Relaxed structures from a DFT study of these cases:
- Si on Zn's site with added H near the interface of amorphous Al2O3 on amorphous InGaZn4O7
- Si on Zn's site near the interface of amorphous Al2O3 on amorphous InGaZn4O7

They can include metastable forms and reference structures, such as a clean host or a free molecule. Learned potentials proposed many of the starting structures, and made any amorphous part.

A periodic cell (Al52Ga11HIn11O155SiZn43, charge +3), relaxed in r2SCAN:
274
Lattice="11 0 0 0 11 0 0 0 25.5228" pbc="T T T"
Al 3.627 1.338 0.034
O 2.196 0.296 0.061
Zn 3.584 4.333 0.054
Zn 0.547 1.288 0.181
O 5.526 3.865 0.169
Zn 2.41 6.835 0.181
O 8.573 7.758 0.236
Al 10.682 4.574 0.334
Zn 10.554 7.891 0.403
Zn 5.101 8.655 0.399
Ga 6.655 0.497 0.515
In 7.55 5.832 0.625
O 7.009 9.726 0.64
O 3.211 8.779 0.778
Zn 8.636 2.317 1.39
O 3.018 5.576 1.444
O 6.043 7.2 1.464
O 3.969 1.897 1.691
O 10.425 1.549 1.857
O 7.76 3.996 2.037
O 6.891 1.367 2.137
O 10.843 4.476 2.14
O 0.819 7.614 2.103
In 7.742 8.457 2.186
In 5.715 3.184 2.252
Zn 4.483 6.503 2.361
Zn 1.354 5.739 2.509
Zn 2.32 8.858 2.566
O 8.739 6.634 2.684
Zn 10.64 10.905 2.833
Ga 3.052 0.958 2.993
O 1.66 10.689 3.015
Zn 0.369 2.788 3.141
O 9.505 9.36 3.146
O 4.931 4.873 3.334
Zn 10.448 7.635 3.473
In 8.975 4.776 3.579
O 3.802 7.898 3.587
Zn 6.369 0.584 3.832
O 2.182 2.423 3.817
O 6.959 9.537 3.795
O 4.412 10.982 3.783
O 5.437 2.456 4.437
O 1.951 5.475 4.417
Zn 5.141 9.071 4.365
In 3.455 3.87 4.627
O 10.237 3.404 4.708
Zn 5.803 5.782 4.819
O 1.05 8.45 4.793
Ga 8.667 9.988 4.786
O 10.311 0.157 4.888
Zn 1.168 10.425 5.011
Zn 2.683 7.266 5.052
O 7.618 4.937 5.249
O 9.971 6.425 5.152
O 7.666 0.445 5.426
Zn 4.31 0.672 5.624
In 0.406 4.85 5.736
O 6.503 7.33 5.684
Zn 9.461 1.599 5.952
Ga 8.224 6.69 5.965
O 4.68 4.692 6.076
O 2.47 0.29 6.162
In 6.466 3.246 6.154
O 4.92 9.743 6.195
O 8.963 8.751 6.258
In 10.972 8.035 6.503
O 1.829 3.614 6.68
O 3.35 7.616 6.834
Zn 6.508 10.781 6.855
Zn 1.52 1.689 6.974
O 5.405 1.466 7.099
O 8.248 2.544 7.171
Zn 5.387 8.061 7.19
Zn 2.998 9.601 7.281
O 0.581 6.209 7.444
O 10.733 1.482 7.626
O 1.003 9.332 7.697
O 8.641 6.634 7.841
Zn 4.643 5.086 7.962
O 6.201 3.961 8.219
Zn 2.328 6.817 8.225
O 6.666 9.573 8.357
Ga 1.938 3.852 8.538
In 8.457 8.65 8.495
Zn 4.182 1.192 8.601
Zn 9.688 2.839 8.601
O 5.641 6.715 8.647
Zn 0.161 10.822 8.559
Zn 6.904 2.203 8.691
Zn 7.227 5.497 8.829
O 2.526 2.14 8.915
Zn 10.217 5.702 8.855
O 3.873 10.295 8.912
O 3.098 5.124 9.141
O 0.311 4.072 9.382
O 9.562 10.079 9.539
O 8.733 4.492 9.605
O 2.649 7.662 9.926
O 5.681 1.288 9.972
O 8.466 1.904 10.024
Zn 5.683 10.167 10.046
Zn 4.809 7.271 10.248
O 1.158 0.029 10.255
O 10.595 7.174 10.276
O 8.002 7.449 10.568
Ga 8.538 0.191 10.697
In 2.849 9.715 10.663
H 7.609 8.316 10.902
In 2.087 1.764 11.01
Ga 8.205 3.491 11.078
Ga 1.318 7.249 11.095
O 7.289 9.975 11.226
Zn 3.46 5.026 11.319
O 4.73 8.888 11.283
Ga 5.32 2.381 11.406
O 6.452 3.867 11.371
Zn 0.258 4.493 11.386
Si 9.393 7.091 11.443
Zn 10.869 10.098 11.386
O 3.648 3.146 11.514
O 3.463 0.379 11.811
O 9.62 5.533 11.898
O 4.898 6.166 11.912
O 0.504 2.704 11.993
O 1.694 5.723 12.049
O 1.21 8.847 11.97
O 9.621 0.301 12.195
O 9.481 8.331 12.504
O 8.459 2.748 12.814
Zn 6.422 5.338 12.789
Zn 4.737 7.853 13.005
O 5.652 1.558 13.118
Ga 10.132 1.946 13.061
Zn 7.685 9.532 13.057
Al 4.088 0.535 13.431
O 7.877 6.188 13.732
Zn 0.113 8.527 13.664
Zn 9.576 5.362 13.913
O 2.977 7.54 13.856
Ga 7.079 2.452 14.098
Zn 4.282 3.26 14.119
Al 2.006 6.068 14.112
O 6.327 8.341 14.1
O 3.142 1.691 14.245
Zn 1.512 2.725 14.2
O 2.696 4.421 14.224
O 0.207 1.22 14.289
O 6.125 4.059 14.322
O 0.23 6.68 14.261
O 4.218 9.991 14.331
O 10.502 3.764 14.356
O 7.224 10.624 14.582
O 1.242 9.646 14.761
Al 2.855 8.928 14.947
Al 7.5 7.314 15.044
Al 5.773 9.796 15.28
Al 0.362 0.008 15.496
O 7.824 1.907 15.692
O 9.008 7.858 15.819
Al 8.143 0.2 15.949
O 9.719 10.426 15.901
O 4.313 5.687 16.01
O 1.807 5.995 16.011
Al 10.711 3.781 16.101
Al 5.871 4.777 16.079
Al 0.183 6.713 16.095
O 4.557 3.239 16.166
Al 2.942 4.423 16.182
O 1.454 3.26 16.251
O 6.756 6.381 16.297
O 5.332 0.178 16.537
O 10.062 5.429 16.567
O 3.166 8.43 16.586
O 6.371 8.91 16.699
O 0.915 0.544 16.986
O 7.387 4.143 16.953
O 0.321 8.217 17.047
Al 9.714 8.986 16.957
Al 4.82 1.785 17.131
O 9.827 2.849 17.231
Al 3.505 6.481 17.439
Al 1.593 1.994 17.534
Al 7.951 2.518 17.528
Al 8.511 5.369 17.555
O 7.743 0.062 17.692
Al 6.402 7.474 17.837
Al 1.91 8.666 17.842
O 3.264 1.538 17.941
O 3.057 4.717 17.952
Al 6.091 10.266 17.983
O 6.158 2.343 18.201
O 5.003 6.568 18.467
O 7.771 6.609 18.589
O 2.393 7.197 18.621
O 9.46 9.442 18.659
O 2.196 10.06 18.835
O 1.069 2.93 18.926
O 8.771 1.913 19.11
Al 10.183 3.078 19.116
O 9.157 4.578 19.088
O 5.98 8.838 19.084
O 5.085 0.15 19.314
Al 8.946 0.154 19.255
Al 3.319 0.354 19.262
Al 2.499 4.173 19.51
Al 5.738 3.095 19.73
O 3.933 3.091 20.117
O 6.447 4.69 20.062
O 1.121 5.288 20.071
Al 5.181 5.926 20.107
O 0.712 8.415 20.133
Al 9.982 8.506 20.061
Al 8.179 5.622 20.166
O 10.666 0.258 20.265
Al 1.998 6.958 20.334
Al 1.172 10.145 20.427
O 9.34 6.987 20.481
Al 5.028 8.642 20.575
O 7.748 10.803 20.556
O 3.556 5.571 20.651
O 2.443 0.424 20.802
Al 6.099 0.341 20.862
O 10.515 3.037 20.959
O 3.292 8.338 20.971
O 5.907 2.064 21.157
O 5.844 7.162 21.207
Al 0.553 4.372 21.435
Al 10.734 1.432 21.677
O 9.507 9.184 21.654
O 5.287 9.985 21.666
Al 4.265 2.619 21.859
O 8.358 5.546 22.036
O 2.162 3.773 22.07
O 1.811 6.637 22.145
Al 9.016 7.299 22.201
Al 8.392 10.48 22.236
O 0.952 10.053 22.361
O 9.228 1.12 22.531
Al 3.275 5.338 22.518
Al 2.349 0.31 22.587
Al 2.949 8.085 22.739
O 3.961 1.143 22.795
O 4.703 4.081 22.823
O 6.83 0.318 23.009
O 1.058 1.599 22.956
O 10.78 4.816 22.986
O 7.629 7.919 23.048
Al 5.959 7.23 23.099
O 4.188 6.849 23.18
Al 8.95 4.572 23.339
O 10.411 7.499 23.311
O 7.549 3.376 23.409
Al 10.608 9.32 23.381
Al 5.071 10.565 23.395
O 3.253 9.848 23.509
Al 7.895 1.656 23.552
Al 0.785 6.359 23.651
Al 1.627 3.247 23.779
O 8.955 9.946 23.914
Al 6.035 4.209 23.994
O 2.295 5.106 24.122
O 5.766 8.878 24.124
O 6.5 5.879 24.228
O 1.904 7.881 24.215
Al 7.707 8.882 24.586
O 3.003 2.716 24.758
Al 2.121 9.558 25.029
O 5.058 0.401 25.107
O 0.383 3.136 25.124
O 9.07 4.742 25.128
O 0.294 9.569 25.101
O 8.023 1.47 25.284
O 0.369 6.134 25.443

A periodic cell (Al52Ga11HIn11O155SiZn43, charge +3), relaxed in r2SCAN:
274
Lattice="11 0 0 0 11 0 0 0 25.5228" pbc="T T T"
O 2.208 0.308 0.031
Al 3.644 1.345 0.041
Zn 3.606 4.357 0.057
Zn 0.575 1.32 0.174
O 5.552 3.892 0.172
Zn 2.386 6.862 0.214
O 8.585 7.758 0.199
Al 10.703 4.589 0.343
Zn 10.559 7.901 0.423
Zn 5.113 8.644 0.378
Ga 6.666 0.502 0.519
In 7.573 5.83 0.638
O 7.022 9.73 0.603
O 3.224 8.793 0.775
Zn 8.64 2.322 1.395
O 3.027 5.592 1.443
O 6.038 7.202 1.448
O 3.987 1.883 1.703
O 10.44 1.559 1.827
O 6.9 1.36 2.139
O 7.78 3.999 2.055
O 10.867 4.486 2.143
O 0.84 7.616 2.125
In 7.747 8.462 2.144
In 5.741 3.197 2.263
Zn 4.485 6.521 2.378
Zn 1.372 5.736 2.534
O 8.726 6.629 2.629
Zn 2.356 8.856 2.575
Zn 10.655 10.899 2.767
Ga 3.07 0.96 3.018
O 9.525 9.359 3.047
O 1.676 10.682 3.001
Zn 0.355 2.79 3.14
O 4.909 4.88 3.337
Zn 10.442 7.632 3.486
In 8.949 4.815 3.63
O 3.806 7.905 3.628
O 6.955 9.565 3.729
O 2.174 2.408 3.831
O 4.393 0.004 3.87
Zn 6.334 0.619 3.866
O 5.523 2.503 4.403
O 1.971 5.469 4.431
Zn 5.228 8.987 4.439
In 3.455 3.852 4.63
O 10.207 3.377 4.694
Ga 8.66 9.978 4.691
O 10.3 0.154 4.828
Zn 5.762 5.778 4.833
O 1.019 8.439 4.865
Zn 1.136 10.405 4.96
O 9.948 6.363 5.111
Zn 2.662 7.276 5.09
O 7.586 5.016 5.29
O 7.678 0.415 5.433
Zn 4.26 0.512 5.74
In 0.394 4.827 5.704
O 6.382 7.363 5.669
Zn 9.429 1.566 5.92
Ga 8.154 6.828 5.998
O 8.912 8.656 6.007
In 6.479 3.275 6.144
O 4.659 4.662 6.101
O 4.98 9.718 6.241
O 2.383 0.148 6.258
In 10.844 7.999 6.513
O 1.797 3.538 6.642
O 3.303 7.63 6.895
Zn 6.602 10.695 6.886
Zn 1.463 1.629 6.985
O 5.418 1.429 7.101
O 8.256 2.562 7.15
Zn 5.365 8.066 7.263
O 0.571 6.158 7.386
Zn 2.847 9.517 7.394
O 10.68 1.389 7.638
O 8.582 6.728 7.91
O 0.84 9.106 7.945
Zn 4.659 5.083 7.983
O 6.231 3.978 8.235
Zn 2.271 6.8 8.276
O 6.665 9.509 8.423
Ga 1.917 3.832 8.48
Zn 4.13 1.16 8.56
Zn 6.841 2.163 8.626
Zn 9.679 2.836 8.563
Zn 0.053 10.752 8.597
O 5.625 6.709 8.699
Zn 10.167 5.725 8.821
O 2.485 2.12 8.906
Zn 7.236 5.499 8.929
O 3.784 10.275 8.945
O 3.073 5.091 9.123
H 0.179 8.012 9.209
In 8.208 8.443 9.233
O 0.28 4.056 9.314
O 8.77 4.513 9.718
O 9.517 10.026 9.689
O 5.597 1.308 9.937
O 8.422 1.903 9.947
O 10.804 7.347 9.851
O 2.631 7.616 10.016
Zn 5.604 10.192 10.037
O 1.104 0 10.284
Zn 4.78 7.305 10.275
Ga 8.51 0.254 10.718
In 2.779 9.685 10.722
O 7.797 7.135 10.829
In 2.029 1.753 10.986
Ga 8.127 3.409 11.031
Ga 1.202 7.216 11.138
Zn 3.396 5.031 11.241
O 7.173 10.174 11.219
O 6.389 3.831 11.335
Zn 0.227 4.508 11.281
O 4.684 8.919 11.316
Ga 5.232 2.361 11.377
Zn 10.779 10.081 11.414
O 3.58 3.149 11.535
O 3.407 0.387 11.837
O 9.936 5.872 11.94
O 4.818 6.165 11.921
O 0.468 2.748 11.964
O 1.077 8.806 12.02
O 1.681 5.705 12.067
Si 8.766 7 12.107
O 9.587 0.367 12.219
Zn 6.286 5.271 12.716
O 9.281 8.457 12.663
O 8.452 2.803 12.792
Zn 4.724 7.871 12.999
Zn 7.589 9.646 12.99
O 5.612 1.606 13.123
Ga 10.136 1.984 13.066
Al 4.065 0.535 13.442
O 7.981 6.326 13.466
Zn -0.001 8.553 13.721
Zn 9.836 5.366 13.881
O 2.985 7.554 13.859
Ga 7.085 2.46 14.074
Zn 4.301 3.249 14.099
Al 2.051 6.071 14.091
O 6.322 8.354 14.074
O 0.248 1.214 14.248
Zn 1.547 2.708 14.203
O 2.716 4.413 14.232
O 3.161 1.675 14.319
O 6.19 4.114 14.295
O 0.281 6.703 14.316
O 4.209 9.993 14.339
O 10.481 3.695 14.381
O 7.182 10.662 14.58
O 1.225 9.636 14.778
Al 7.528 7.408 15.009
Al 2.842 8.934 14.95
Al 5.76 9.808 15.286
Al 0.373 0.026 15.483
O 7.838 1.926 15.667
O 9.054 7.883 15.753
Al 8.145 0.215 15.926
O 9.723 10.443 15.877
O 4.354 5.682 15.995
O 1.877 5.997 16.026
O 4.614 3.236 16.131
Al 10.733 3.751 16.121
Al 5.91 4.78 16.061
Al 0.264 6.701 16.144
Al 2.985 4.413 16.174
O 6.827 6.367 16.18
O 1.475 3.261 16.251
O 10.107 5.42 16.548
O 5.33 0.159 16.555
O 3.179 8.437 16.585
O 6.443 8.906 16.667
Al 9.739 8.997 16.933
O 0.911 0.56 16.98
O 7.41 4.144 16.956
Al 4.837 1.784 17.118
O 0.339 8.214 17.069
O 9.83 2.839 17.241
Al 3.523 6.479 17.413
Al 1.615 1.993 17.538
Al 7.955 2.504 17.532
Al 8.558 5.348 17.545
O 7.758 0.106 17.675
Al 6.433 7.476 17.804
O 3.286 1.546 17.936
O 3.098 4.703 17.942
Al 1.936 8.674 17.861
Al 6.12 10.281 17.991
O 6.167 2.347 18.19
O 5.043 6.554 18.418
O 7.803 6.609 18.528
O 2.426 7.192 18.613
O 9.471 9.461 18.631
O 2.228 10.08 18.829
O 1.085 2.938 18.919
O 5.985 8.834 19.049
O 8.774 1.931 19.128
Al 10.2 3.078 19.13
O 9.196 4.592 19.084
O 5.118 0.158 19.327
Al 8.97 0.172 19.256
Al 3.354 0.369 19.27
Al 2.529 4.181 19.509
Al 5.761 3.101 19.723
O 6.474 4.701 20.035
Al 10.002 8.527 20.038
O 3.957 3.092 20.111
O 1.144 5.294 20.061
Al 5.204 5.933 20.076
O 0.735 8.43 20.099
Al 8.198 5.633 20.151
O 10.686 0.274 20.25
Al 2.027 6.961 20.328
O 9.332 7.017 20.446
Al 1.194 10.16 20.423
O 7.767 10.8 20.541
O 3.582 5.576 20.629
Al 5.048 8.653 20.559
O 2.461 0.439 20.798
Al 6.129 0.355 20.892
O 10.542 3.043 20.96
O 3.312 8.344 20.955
O 5.937 2.084 21.153
O 5.869 7.168 21.173
Al 0.579 4.38 21.433
O 9.539 9.198 21.633
Al 10.76 1.439 21.681
O 5.305 9.984 21.659
Al 4.291 2.631 21.857
O 8.394 5.556 22.016
O 2.192 3.781 22.058
O 1.837 6.644 22.133
Al 9.04 7.313 22.178
Al 8.419 10.484 22.224
O 0.967 10.071 22.35
O 9.247 1.127 22.521
Al 3.302 5.345 22.511
Al 2.37 0.324 22.587
Al 2.977 8.09 22.731
O 3.987 1.149 22.78
O 4.73 4.093 22.816
O 6.847 0.33 22.976
O 1.084 1.615 22.954
O 10.803 4.829 22.977
O 7.647 7.944 23.008
Al 5.986 7.234 23.077
O 4.218 6.853 23.152
Al 8.97 4.59 23.338
O 10.437 7.506 23.281
O 7.572 3.388 23.398
Al 10.631 9.323 23.376
Al 5.085 10.565 23.391
Al 7.912 1.665 23.545
O 3.27 9.854 23.496
Al 0.81 6.369 23.646
Al 1.661 3.268 23.78
O 8.976 9.952 23.897
Al 6.06 4.223 23.994
O 2.317 5.114 24.11
O 5.779 8.878 24.103
O 6.54 5.892 24.207
O 1.934 7.884 24.205
Al 7.724 8.887 24.564
O 3.039 2.73 24.759
Al 2.138 9.564 25.023
O 5.073 0.409 25.096
O 0.416 3.163 25.118
O 9.092 4.747 25.127
O 0.312 9.559 25.095
O 8.026 1.479 25.276
O 0.382 6.152 25.435

A periodic cell (Al52Ga11HIn11O155SiZn43, charge +3), relaxed in r2SCAN:
274
Lattice="11 0 0 0 11 0 0 0 25.5228" pbc="T T T"
O 2.193 0.306 0.001
Al 3.629 1.346 0.017
Zn 3.565 4.348 0.045
Zn 0.555 1.306 0.167
O 5.513 3.867 0.171
O 8.572 7.751 0.215
Al 10.685 4.57 0.349
Zn 2.339 6.888 0.271
Zn 10.54 7.884 0.421
Zn 5.101 8.645 0.41
Ga 6.653 0.496 0.515
O 7.015 9.727 0.619
In 7.562 5.828 0.655
O 3.211 8.799 0.781
Zn 8.628 2.323 1.38
O 3.015 5.578 1.44
O 6.036 7.201 1.463
O 3.958 1.898 1.676
O 10.427 1.558 1.827
O 7.763 3.995 2.048
O 6.887 1.374 2.122
O 0.855 7.599 2.103
O 10.851 4.468 2.152
In 7.749 8.456 2.161
In 5.713 3.193 2.252
Zn 4.475 6.509 2.368
Zn 1.365 5.712 2.537
O 8.73 6.622 2.639
Zn 2.342 8.869 2.581
Zn 10.655 10.899 2.772
Ga 3.059 0.965 2.992
O 1.667 10.692 2.991
Zn 0.36 2.769 3.145
O 9.53 9.354 3.058
O 4.915 4.88 3.328
Zn 10.471 7.642 3.48
In 8.969 4.791 3.603
O 3.805 7.911 3.598
O 6.965 9.568 3.735
Zn 6.355 0.61 3.827
O 2.181 2.419 3.821
O 4.408 10.992 3.788
O 5.462 2.49 4.408
O 1.98 5.471 4.422
Zn 5.192 9.043 4.376
In 3.473 3.855 4.636
O 10.227 3.373 4.71
Ga 8.677 9.994 4.701
O 10.317 0.162 4.828
Zn 5.799 5.773 4.809
O 1.024 8.442 4.823
Zn 1.15 10.415 4.98
O 9.985 6.377 5.089
Zn 2.667 7.281 5.057
O 7.612 4.979 5.26
O 7.693 0.461 5.372
Zn 4.301 0.633 5.636
O 6.449 7.364 5.617
In 0.415 4.839 5.703
Zn 9.458 1.601 5.9
Ga 8.211 6.804 5.92
O 4.691 4.684 6.089
O 8.939 8.698 6.051
O 2.446 0.246 6.167
In 6.48 3.263 6.161
O 4.967 9.77 6.188
In 10.89 8.032 6.525
O 1.838 3.598 6.655
O 3.359 7.647 6.831
Zn 6.581 10.811 6.832
O 5.415 1.486 7.044
Zn 1.532 1.679 6.975
O 8.245 2.505 7.166
Zn 5.394 8.099 7.161
Zn 2.978 9.601 7.28
O 0.615 6.193 7.401
O 10.735 1.444 7.6
O 8.702 6.708 7.775
O 0.987 9.248 7.759
Zn 4.714 5.155 7.956
O 6.265 4.037 8.235
Zn 2.325 6.861 8.22
O 6.691 9.627 8.353
Ga 2.007 3.871 8.498
Zn 0.125 10.777 8.513
Zn 4.238 1.232 8.558
Zn 9.728 2.796 8.584
O 5.69 6.793 8.623
Zn 6.997 2.3 8.733
Zn 10.267 5.624 8.742
O 2.576 2.152 8.875
Zn 7.32 5.557 8.875
In 8.276 8.502 8.867
O 3.884 10.326 8.895
O 3.147 5.154 9.116
O 0.422 4.041 9.415
O 8.843 4.422 9.479
O 9.543 10.031 9.596
O 5.714 1.399 9.928
O 2.667 7.648 9.949
Zn 5.647 10.237 9.986
O 8.564 1.961 10.099
O 1.17 0.044 10.197
O 10.645 6.949 10.268
Zn 4.936 7.331 10.252
O 7.986 7.044 10.419
In 2.839 9.713 10.624
Ga 8.557 0.241 10.714
In 2.123 1.783 10.946
Ga 8.37 3.626 11.129
Ga 1.325 7.213 11.098
Zn 3.452 5.068 11.227
Zn 10.862 10.03 11.225
O 7.181 10.202 11.203
Si 9.337 6.846 11.283
O 4.733 8.921 11.296
Ga 5.396 2.486 11.365
O 6.581 3.939 11.393
Zn 0.321 4.436 11.383
O 3.696 3.195 11.486
O 3.486 0.397 11.731
O 9.481 5.282 11.902
O 4.885 6.189 11.905
O 1.157 8.823 11.922
O 0.539 2.643 12.023
O 1.684 5.706 12.089
O 9.668 0.174 12.201
O 9.418 7.976 12.446
Zn 6.369 5.36 12.797
O 8.516 2.702 12.852
Ga 10.137 1.794 12.978
Zn 4.613 7.85 12.984
Zn 7.156 9.662 12.955
O 5.638 1.657 13.111
H 8.257 7.097 13.284
Al 4.057 0.618 13.355
Zn 10.991 8.532 13.574
O 7.87 6.379 13.85
O 2.902 7.595 13.861
Zn 9.659 5.471 13.964
O 3.067 1.757 14.133
Ga 7.116 2.481 14.102
Zn 1.448 2.814 14.147
Zn 4.288 3.28 14.074
Al 1.997 6.088 14.145
O 6.174 8.351 14.106
O 6.194 4.124 14.33
O 2.739 4.467 14.255
O 0.237 6.748 14.33
O 4.143 10.092 14.266
O 0.074 1.371 14.418
O 10.643 3.954 14.401
O 1.108 9.723 14.621
O 7.072 10.611 14.63
Al 2.736 9.062 14.853
Al 7.324 7.581 15.305
Al 5.587 9.823 15.347
Al 0.301 0.053 15.484
O 7.774 1.88 15.723
O 8.942 7.938 15.895
O 9.676 10.473 15.927
Al 8.067 0.163 15.957
O 4.59 3.197 16.125
Al 10.765 3.835 16.135
Al 5.893 4.753 16.102
O 4.327 5.652 16.093
O 1.839 5.99 16.057
Al 2.953 4.382 16.18
Al 0.244 6.739 16.162
O 1.485 3.242 16.274
O 6.748 6.349 16.353
O 3.154 8.729 16.483
O 5.269 0.126 16.619
O 10.09 5.487 16.636
O 6.368 8.813 16.635
O 0.963 0.493 16.967
O 7.418 4.144 16.96
O 0.357 8.277 17.038
Al 9.742 9.036 16.982
Al 4.823 1.78 17.155
O 9.847 2.885 17.224
Al 1.6 1.96 17.539
Al 7.981 2.53 17.513
Al 8.53 5.375 17.589
Al 3.528 6.31 17.571
O 7.711 10.978 17.706
Al 1.983 8.749 17.782
Al 6.38 7.422 17.899
O 3.276 1.542 17.971
O 3.057 4.618 17.992
Al 6.074 10.261 18.038
O 6.173 2.339 18.201
O 5.02 6.485 18.538
O 7.77 6.596 18.637
O 2.439 7.249 18.573
O 9.489 9.436 18.689
O 1.069 2.882 18.946
O 2.219 10.072 18.88
O 8.791 1.876 19.066
Al 10.193 3.059 19.119
O 9.155 4.554 19.11
O 5.922 8.804 19.057
Al 8.955 0.127 19.272
Al 3.336 0.371 19.309
O 5.105 0.151 19.37
Al 2.501 4.111 19.58
Al 5.768 3.06 19.749
O 1.125 5.295 20.039
O 6.472 4.65 20.104
Al 10.008 8.48 20.077
O 3.961 3.045 20.15
Al 8.194 5.6 20.201
Al 5.205 5.872 20.183
O 0.733 8.406 20.151
O 10.673 0.259 20.281
Al 1.999 6.973 20.312
Al 1.18 10.145 20.448
O 9.38 6.954 20.5
Al 5.017 8.615 20.588
O 7.755 10.773 20.561
O 3.557 5.538 20.653
O 2.443 0.432 20.835
Al 6.122 0.32 20.934
O 10.503 3.048 20.96
O 3.293 8.311 20.97
O 5.954 2.054 21.187
O 5.86 7.15 21.218
Al 0.523 4.409 21.422
Al 10.739 1.444 21.683
O 9.521 9.167 21.656
O 5.289 9.945 21.681
Al 4.318 2.593 21.887
O 2.132 3.785 22.029
O 8.346 5.551 22.059
O 1.805 6.629 22.134
Al 9.025 7.296 22.216
Al 8.415 10.465 22.241
O 0.955 10.05 22.383
O 9.225 1.12 22.523
Al 3.258 5.325 22.517
Al 2.348 0.31 22.615
Al 2.949 8.062 22.744
O 3.981 1.12 22.805
O 4.705 4.076 22.826
O 6.831 0.301 22.985
O 1.058 1.607 22.957
O 10.763 4.826 22.983
O 7.63 7.934 23.038
Al 5.964 7.224 23.116
O 4.193 6.827 23.167
O 10.418 7.495 23.323
O 7.543 3.375 23.412
Al 8.942 4.574 23.36
Al 10.62 9.309 23.402
Al 5.064 10.53 23.411
Al 7.888 1.653 23.542
O 3.257 9.826 23.505
Al 0.795 6.351 23.662
Al 1.623 3.258 23.762
O 8.968 9.946 23.916
Al 6.034 4.214 24.009
O 2.274 5.089 24.101
O 5.759 8.86 24.131
O 6.514 5.88 24.238
O 1.914 7.862 24.223
Al 7.712 8.883 24.584
O 3.012 2.724 24.729
Al 2.124 9.554 25.025
O 5.057 0.391 25.105
O 0.39 3.148 25.115
O 9.07 4.728 25.145
O 0.3 9.549 25.119
O 8.017 1.464 25.27
O 0.362 6.131 25.449
